Relaxed structures from a DFT study of Ge on Si's site at the 30° Shockley partial in Si (Fd-3m)

They can include metastable forms and reference structures, such as a clean host or a free molecule. Learned potentials proposed many of the starting structures, and made any amorphous part.

The defect in the dipole's cell (GeSi575), relaxed in r2SCAN:
576
Lattice="20.5541 -18.8822 0.9265 19.5229 18.8822 -0.7957 0 0 15.3992" pbc="T T T"
Si 11.993 9.028 -0.319
Si 27.567 9.824 -0.265
Si 16.5 5.888 -0.151
Si 25.383 6.67 -0.176
Si 25.363 9.019 -0.185
Si 14.233 9.81 -0.202
Si 14.26 12.177 -0.18
Si 16.55 3.532 -0.086
Si 23.227 3.53 -0.073
Si 23.173 5.882 -0.126
Si 18.726 6.667 -0.123
Si 18.707 9.024 -0.138
Si 20.931 9.806 -0.134
Si 20.94 12.162 -0.105
Si 23.159 12.948 -0.131
Si 16.502 12.953 -0.115
Si 23.194 15.304 -0.065
Si 21.019 2.74 -0.047
Si 16.561 15.312 -0.041
Si 18.803 16.106 -0.016
Si 12.379 -0.412 0.14
Si 18.914 -0.398 0.081
Si 14.551 0.389 0.067
Si 21.118 0.386 0.06
Si 12.422 -2.779 0.265
Si 25.757 -2.745 0.252
Si 28.084 -6.667 0.403
Si 10.288 -6.036 0.435
Si 10.284 -3.727 0.436
Ge 30.331 -3.441 0.435
Si 30.323 -5.871 0.503
Si 8.048 -6.727 0.555
Si 5.878 -2.774 0.671
Si 32.637 -2.704 0.833
Si 5.952 -0.393 0.849
Si 3.788 0.409 0.941
Si 39.552 -0.408 1.068
Si 37.362 0.397 1.12
Si 4.064 2.764 1.163
Si 6.332 3.529 1.243
Si 32.829 -0.367 1.285
Si 6.377 5.894 1.319
Si 33.116 3.608 1.434
Si 33.134 5.947 1.48
Si 8.626 6.647 1.518
Si 28.701 6.717 1.608
Si 28.688 9.055 1.631
Si 10.877 9.835 1.581
Si 9.186 -0.625 1.716
Si 10.95 2.693 1.68
Si 30.907 2.873 1.652
Si 13.136 5.879 1.68
Si 26.505 5.896 1.737
Si 15.357 9.03 1.737
Si 13.173 3.516 1.761
Si 26.548 3.543 1.787
Si 19.843 5.88 1.81
Si 15.367 6.668 1.758
Si 22.06 6.663 1.8
Si 22.038 9.016 1.787
Si 17.59 9.809 1.784
Si 24.254 9.798 1.75
Si 24.254 12.147 1.775
Si 17.607 12.169 1.813
Si 19.837 12.952 1.829
Si 28.827 -0.371 1.948
Si 24.478 0.391 1.938
Si 17.679 2.743 1.862
Si 24.35 2.745 1.852
Si 19.897 3.526 1.867
Si 19.888 15.31 1.902
Si 22.114 16.106 1.884
Si 15.596 -0.4 2.041
Si 22.273 -0.401 1.976
Si 11.246 0.367 2.036
Si 17.802 0.391 2.003
Si 17.965 -16.116 2.096
Si 20.19 -15.32 2.079
Si 20.178 -3.536 2.112
Si 15.725 -2.754 2.127
Si 22.395 -2.753 2.117
Si 20.24 -12.962 2.151
Si 15.822 -12.157 2.204
Si 22.47 -12.179 2.167
Si 15.822 -9.808 2.229
Si 22.486 -9.819 2.196
Si 18.038 -9.026 2.192
Si 24.719 -9.04 2.244
Si 18.016 -6.673 2.179
Si 24.709 -6.678 2.222
Si 13.57 -5.906 2.242
Si 20.233 -5.89 2.169
Si 13.527 -3.553 2.192
Si 26.896 -3.526 2.222
Si 11.388 -9.065 2.348
Si 26.94 -5.89 2.301
Si 9.17 -2.885 2.327
Si 29.11 -2.692 2.324
Si 30.892 0.613 2.264
Si 29.201 -9.853 2.402
Si 11.375 -6.728 2.371
Si 31.452 -6.666 2.466
Si 6.943 -5.957 2.5
Si 6.961 -3.619 2.546
Si 33.701 -5.906 2.662
Si 33.754 -3.541 2.744
Si 7.256 0.365 2.697
Si 36.019 -2.773 2.821
Si 2.717 -0.407 2.86
Si 0.526 0.398 2.913
Si 36.292 -0.418 3.04
Si 34.129 0.388 3.134
Si 7.477 2.706 3.151
Si 34.201 2.767 3.31
Si 32.028 6.717 3.424
Si 9.748 3.433 3.536
Si 29.793 3.717 3.543
Si 9.753 5.824 3.477
Si 29.788 6.025 3.544
Si 11.994 9.027 3.534
Si 11.989 6.646 3.579
Si 27.582 9.809 3.584
Si 14.317 2.736 3.728
Si 27.652 2.773 3.716
Si 16.494 5.883 3.699
Si 23.183 5.882 3.722
Si 18.721 6.665 3.727
Si 25.393 6.674 3.671
Si 18.706 9.022 3.711
Si 25.368 9.023 3.664
Si 14.231 9.813 3.65
Si 20.931 9.807 3.715
Si 14.253 12.183 3.676
Si 20.945 12.164 3.743
Si 16.496 12.954 3.741
Si 23.168 12.95 3.716
Si 27.694 0.408 3.843
Si 21.027 2.741 3.8
Si 16.543 3.525 3.766
Si 23.235 3.528 3.775
Si 16.552 15.314 3.821
Si 23.216 15.308 3.78
Si 18.791 16.106 3.841
Si 18.956 -0.396 3.919
Si 25.523 -0.398 3.913
Si 14.438 0.385 3.948
Si 21.16 0.388 3.898
Si 21.276 -16.116 3.996
Si 16.885 -15.313 4.045
Si 23.518 -15.322 4.021
Si 19.056 -2.75 4.026
Si 12.226 -0.429 4.047
Si 16.918 -12.957 4.111
Si 23.576 -12.962 4.095
Si 19.138 -12.172 4.085
Si 19.146 -9.815 4.114
Si 21.369 -9.033 4.118
Si 21.35 -6.677 4.103
Si 16.903 -5.892 4.105
Si 23.575 -5.898 4.131
Si 16.848 -3.54 4.052
Si 23.521 -3.541 4.067
Si 12.415 -2.775 4.123
Si 25.739 -2.746 4.108
Si 25.818 -12.187 4.161
Si 12.509 -9.834 4.244
Si 25.844 -9.82 4.183
Si 14.714 -9.029 4.164
Si 14.693 -6.68 4.155
Si 28.084 -9.04 4.299
Si 28.092 -6.66 4.252
Si 10.245 -5.916 4.292
Si 30.33 -5.839 4.348
Si 10.225 -3.555 4.299
Si 30.343 -3.45 4.291
Si 8.046 -6.726 4.407
Si 5.919 -2.793 4.513
Si 6.132 -0.43 4.636
Si 32.63 -2.732 4.659
Si 3.925 0.391 4.745
Si 30.936 0.612 4.719
Si 32.988 -0.402 5.029
Si 39.494 -0.408 4.958
Si 37.301 0.396 5.024
Si 4.083 2.755 5.002
Si 6.346 3.52 5.077
Si 6.385 5.888 5.16
Si 33.134 3.614 5.255
Si 33.14 5.951 5.325
Si 30.933 2.865 5.373
Si 8.631 6.646 5.363
Si 10.875 9.843 5.429
Si 10.922 2.68 5.545
Si 13.127 5.867 5.534
Si 28.697 6.722 5.507
Si 28.688 9.058 5.505
Si 13.158 3.5 5.616
Si 26.541 3.549 5.64
Si 26.499 5.901 5.595
Si 15.361 6.66 5.609
Si 22.062 6.663 5.646
Si 15.356 9.023 5.585
Si 22.038 9.015 5.635
Si 17.59 9.804 5.633
Si 24.253 9.797 5.599
Si 24.25 12.145 5.629
Si 28.987 -0.357 5.692
Si 17.684 2.745 5.708
Si 24.344 2.746 5.71
Si 19.9 3.527 5.714
Si 19.845 5.881 5.657
Si 17.611 12.164 5.66
Si 19.842 12.951 5.676
Si 19.897 15.309 5.745
Si 22.124 16.107 5.724
Si 15.632 -0.401 5.846
Si 17.827 0.392 5.823
Si 24.442 0.392 5.833
Si 20.183 -15.318 5.936
Si 22.246 -0.402 5.855
Si 17.955 -16.116 5.956
Si 20.236 -12.961 6.004
Si 15.827 -12.154 6.05
Si 22.466 -12.173 6.02
Si 22.487 -9.814 6.047
Si 18.039 -9.025 6.044
Si 18.013 -6.673 6.033
Si 20.23 -5.891 6.022
Si 13.533 -3.557 6.04
Si 20.173 -3.537 5.965
Si 15.73 -2.755 5.969
Si 22.388 -2.754 5.972
Si 11.089 0.348 5.987
Si 15.823 -9.806 6.08
Si 24.721 -9.033 6.095
Si 24.715 -6.67 6.071
Si 13.576 -5.909 6.085
Si 26.949 -5.878 6.146
Si 26.917 -3.51 6.064
Si 29.153 -2.689 6.137
Si 11.388 -9.068 6.174
Si 11.379 -6.732 6.172
Si 29.202 -9.853 6.251
Si 31.446 -6.656 6.316
Si 9.144 -2.874 6.305
Si 6.936 -5.96 6.354
Si 6.944 -3.623 6.425
Si 33.691 -5.897 6.52
Si 33.731 -3.529 6.604
Si 35.995 -2.765 6.678
Si 2.779 -0.406 6.657
Si 0.586 0.398 6.722
Si 7.091 0.394 6.651
Si 36.154 -0.401 6.935
Si 9.141 -0.622 6.961
Si 33.946 0.421 7.044
Si 7.448 2.724 7.021
Si 34.159 2.783 7.166
Si 9.746 5.83 7.331
Si 32.03 6.717 7.272
Si 9.732 3.442 7.392
Si 29.851 3.545 7.379
Si 29.831 5.906 7.386
Si 11.984 6.649 7.428
Si 11.993 9.03 7.381
Si 27.567 9.824 7.435
Si 16.5 5.888 7.548
Si 25.382 6.672 7.523
Si 25.362 9.02 7.515
Si 14.233 9.81 7.497
Si 14.258 12.178 7.519
Si 27.849 0.42 7.632
Si 14.331 2.735 7.574
Si 27.66 2.766 7.556
Si 16.551 3.531 7.614
Si 23.226 3.53 7.627
Si 23.172 5.883 7.574
Si 18.726 6.667 7.576
Si 18.707 9.023 7.561
Si 20.931 9.805 7.565
Si 20.94 12.162 7.595
Si 23.159 12.948 7.568
Si 16.501 12.953 7.585
Si 23.195 15.304 7.634
Si 25.636 -0.395 7.73
Si 21.018 2.74 7.652
Si 16.56 15.312 7.659
Si 18.802 16.106 7.683
Si 21.29 -16.116 7.84
Si 12.379 -0.412 7.839
Si 18.913 -0.398 7.781
Si 14.551 0.388 7.767
Si 21.117 0.387 7.76
Si 16.862 -15.318 7.9
Si 23.53 -15.324 7.862
Si 23.582 -12.964 7.939
Si 19.132 -12.174 7.937
Si 16.839 -3.538 7.904
Si 23.531 -3.535 7.912
Si 19.046 -2.751 7.878
Si 16.909 -12.96 7.963
Si 25.824 -12.193 8.005
Si 19.146 -9.817 7.964
Si 25.845 -9.824 8.03
Si 14.708 -9.033 8.015
Si 21.37 -9.032 7.969
Si 14.682 -6.684 8.008
Si 21.355 -6.675 7.952
Si 16.893 -5.892 7.957
Si 23.581 -5.893 7.98
Si 12.422 -2.779 7.965
Si 25.757 -2.745 7.951
Si 12.494 -9.819 8.095
Si 28.084 -9.04 8.147
Si 28.088 -6.659 8.102
Si 10.288 -6.036 8.135
Si 10.284 -3.727 8.135
Si 30.329 -3.442 8.141
Si 30.324 -5.834 8.202
Si 8.048 -6.726 8.255
Si 5.878 -2.774 8.37
Si 32.599 -2.715 8.53
Si 5.952 -0.393 8.549
Si 3.788 0.409 8.641
Si 39.552 -0.408 8.767
Si 37.361 0.397 8.82
Si 4.064 2.764 8.862
Si 6.333 3.53 8.943
Si 32.821 -0.374 8.982
Si 6.377 5.895 9.018
Si 33.116 3.609 9.133
Si 33.134 5.947 9.179
Si 8.626 6.648 9.217
Si 28.701 6.718 9.308
Si 28.688 9.056 9.331
Si 10.876 9.841 9.278
Si 9.186 -0.625 9.416
Si 10.95 2.693 9.379
Si 30.906 2.876 9.351
Si 13.137 5.878 9.378
Si 26.505 5.898 9.436
Si 15.357 9.03 9.436
Si 13.174 3.515 9.46
Si 26.547 3.546 9.485
Si 19.843 5.88 9.51
Si 15.367 6.668 9.457
Si 22.06 6.663 9.5
Si 22.038 9.016 9.487
Si 17.59 9.809 9.483
Si 24.254 9.799 9.45
Si 24.254 12.147 9.475
Si 17.607 12.168 9.512
Si 19.837 12.952 9.529
Si 28.83 -0.376 9.641
Si 24.477 0.391 9.637
Si 17.679 2.743 9.562
Si 24.349 2.745 9.551
Si 19.897 3.526 9.567
Si 19.889 15.31 9.6
Si 22.114 16.106 9.583
Si 15.596 -0.4 9.741
Si 22.272 -0.4 9.675
Si 11.246 0.367 9.736
Si 17.801 0.391 9.703
Si 17.965 -16.116 9.796
Si 20.19 -15.32 9.778
Si 20.176 -3.536 9.811
Si 15.725 -2.754 9.828
Si 22.392 -2.753 9.815
Si 20.24 -12.962 9.85
Si 15.822 -12.157 9.904
Si 22.47 -12.178 9.867
Si 15.822 -9.809 9.929
Si 22.487 -9.819 9.896
Si 18.038 -9.026 9.892
Si 24.719 -9.04 9.943
Si 18.015 -6.673 9.879
Si 24.708 -6.678 9.921
Si 13.57 -5.906 9.942
Si 20.232 -5.89 9.869
Si 13.527 -3.553 9.892
Si 26.901 -3.526 9.917
Si 11.388 -9.065 10.048
Si 26.94 -5.889 9.999
Si 9.17 -2.885 10.027
Si 29.126 -2.703 9.994
Si 30.89 0.616 9.961
Si 29.201 -9.851 10.101
Si 11.375 -6.727 10.071
Si 31.451 -6.658 10.162
Si 6.943 -5.957 10.2
Si 6.962 -3.619 10.246
Si 33.7 -5.904 10.362
Si 33.744 -3.539 10.438
Si 7.256 0.365 10.397
Si 36.013 -2.773 10.517
Si 2.717 -0.407 10.559
Si 0.527 0.399 10.612
Si 36.29 -0.418 10.739
Si 34.125 0.383 10.831
Si 7.477 2.706 10.85
Si 34.199 2.764 11.008
Si 32.028 6.717 11.124
Si 9.748 3.433 11.235
Si 29.792 3.718 11.242
Si 9.753 5.824 11.176
Si 29.788 6.026 11.243
Si 11.994 9.026 11.229
Si 11.989 6.646 11.276
Si 14.231 9.814 11.349
Si 27.582 9.809 11.284
Si 14.317 2.736 11.427
Si 27.652 2.774 11.411
Si 16.494 5.883 11.399
Si 23.183 5.882 11.422
Si 18.721 6.665 11.427
Si 25.393 6.674 11.37
Si 18.706 9.022 11.41
Si 25.368 9.023 11.364
Si 20.931 9.807 11.415
Si 14.253 12.184 11.375
Si 20.945 12.164 11.442
Si 16.496 12.954 11.44
Si 23.168 12.95 11.416
Si 27.692 0.408 11.533
Si 21.027 2.741 11.5
Si 16.543 3.526 11.466
Si 23.235 3.528 11.474
Si 16.552 15.314 11.515
Si 23.216 15.308 11.479
Si 18.791 16.106 11.538
Si 18.956 -0.396 11.618
Si 25.522 -0.398 11.61
Si 14.438 0.386 11.648
Si 21.16 0.388 11.598
Si 21.276 -16.116 11.696
Si 16.883 -15.314 11.745
Si 23.518 -15.322 11.721
Si 19.056 -2.75 11.726
Si 12.226 -0.429 11.746
Si 16.918 -12.958 11.811
Si 23.576 -12.962 11.795
Si 19.137 -12.172 11.784
Si 19.145 -9.816 11.813
Si 21.369 -9.034 11.817
Si 21.35 -6.677 11.802
Si 16.903 -5.892 11.805
Si 23.575 -5.898 11.83
Si 16.848 -3.54 11.752
Si 23.52 -3.542 11.762
Si 12.415 -2.775 11.822
Si 25.739 -2.746 11.801
Si 25.818 -12.188 11.86
Si 12.509 -9.834 11.944
Si 25.844 -9.82 11.882
Si 14.714 -9.029 11.864
Si 14.693 -6.68 11.855
Si 28.084 -9.04 11.998
Si 28.092 -6.66 11.95
Si 10.245 -5.915 11.992
Si 30.33 -5.841 12.049
Si 10.225 -3.555 11.999
Si 30.345 -3.452 11.978
Si 8.046 -6.726 12.107
Si 5.919 -2.793 12.213
Si 6.132 -0.43 12.336
Si 32.629 -2.732 12.36
Si 3.925 0.391 12.444
Si 30.935 0.614 12.416
Si 32.985 -0.402 12.729
Si 39.493 -0.408 12.657
Si 37.3 0.396 12.722
Si 4.083 2.755 12.702
Si 6.346 3.519 12.776
Si 6.385 5.887 12.859
Si 33.134 3.614 12.954
Si 33.14 5.951 13.024
Si 30.933 2.866 13.072
Si 8.631 6.645 13.062
Si 10.877 9.837 13.126
Si 10.922 2.68 13.244
Si 13.127 5.868 13.233
Si 28.697 6.721 13.207
Si 28.688 9.058 13.205
Si 13.158 3.5 13.315
Si 26.542 3.547 13.338
Si 26.5 5.899 13.294
Si 15.361 6.66 13.308
Si 22.062 6.663 13.346
Si 15.355 9.024 13.284
Si 22.037 9.015 13.335
Si 17.589 9.804 13.332
Si 24.253 9.796 13.299
Si 24.25 12.145 13.329
Si 28.98 -0.348 13.384
Si 17.684 2.745 13.408
Si 24.345 2.745 13.409
Si 19.9 3.527 13.414
Si 19.845 5.881 13.357
Si 17.611 12.164 13.359
Si 19.841 12.951 13.375
Si 19.896 15.309 13.443
Si 22.124 16.107 13.423
Si 15.632 -0.401 13.545
Si 17.828 0.392 13.523
Si 24.443 0.391 13.532
Si 20.183 -15.319 13.635
Si 22.247 -0.402 13.555
Si 17.955 -16.116 13.655
Si 20.236 -12.961 13.703
Si 15.827 -12.154 13.749
Si 22.465 -12.174 13.72
Si 22.487 -9.814 13.746
Si 18.039 -9.025 13.743
Si 18.014 -6.673 13.733
Si 20.23 -5.891 13.721
Si 13.533 -3.557 13.74
Si 20.174 -3.537 13.664
Si 15.73 -2.755 13.669
Si 22.39 -2.755 13.67
Si 11.089 0.348 13.686
Si 15.823 -9.806 13.779
Si 24.72 -9.034 13.795
Si 24.715 -6.671 13.77
Si 13.576 -5.909 13.784
Si 26.949 -5.88 13.845
Si 26.908 -3.511 13.758
Si 29.134 -2.678 13.8
Si 29.202 -9.854 13.95
Si 11.388 -9.068 13.873
Si 11.379 -6.732 13.872
Si 31.449 -6.664 14.013
Si 9.143 -2.874 14.005
Si 6.936 -5.96 14.054
Si 6.943 -3.623 14.124
Si 33.692 -5.897 14.221
Si 33.74 -3.528 14.301
Si 36.001 -2.765 14.374
Si 2.779 -0.406 14.356
Si 0.586 0.398 14.421
Si 7.091 0.394 14.351
Si 36.155 -0.4 14.634
Si 9.141 -0.622 14.66
Si 33.948 0.424 14.742
Si 7.448 2.724 14.721
Si 34.16 2.785 14.865
Si 9.745 5.83 15.03
Si 32.031 6.716 14.972
Si 9.732 3.441 15.092
Si 29.852 3.544 15.079
Si 29.832 5.905 15.086
Si 11.984 6.649 15.128
Si 27.849 0.419 15.333
Si 14.331 2.736 15.273
Si 27.661 2.765 15.256
Si 25.636 -0.395 15.43
Si 21.289 -16.116 15.539
Si 16.863 -15.317 15.599
Si 23.529 -15.325 15.561
Si 23.58 -12.966 15.638
Si 19.132 -12.174 15.636
Si 16.84 -3.538 15.604
Si 23.532 -3.535 15.612
Si 19.048 -2.751 15.578
Si 16.909 -12.959 15.663
Si 25.822 -12.196 15.704
Si 19.146 -9.816 15.664
Si 25.843 -9.828 15.729
Si 14.708 -9.033 15.714
Si 21.37 -9.032 15.668
Si 14.682 -6.684 15.708
Si 21.355 -6.675 15.652
Si 16.893 -5.892 15.656
Si 23.581 -5.893 15.679
Si 12.494 -9.82 15.794
Si 28.081 -9.046 15.847
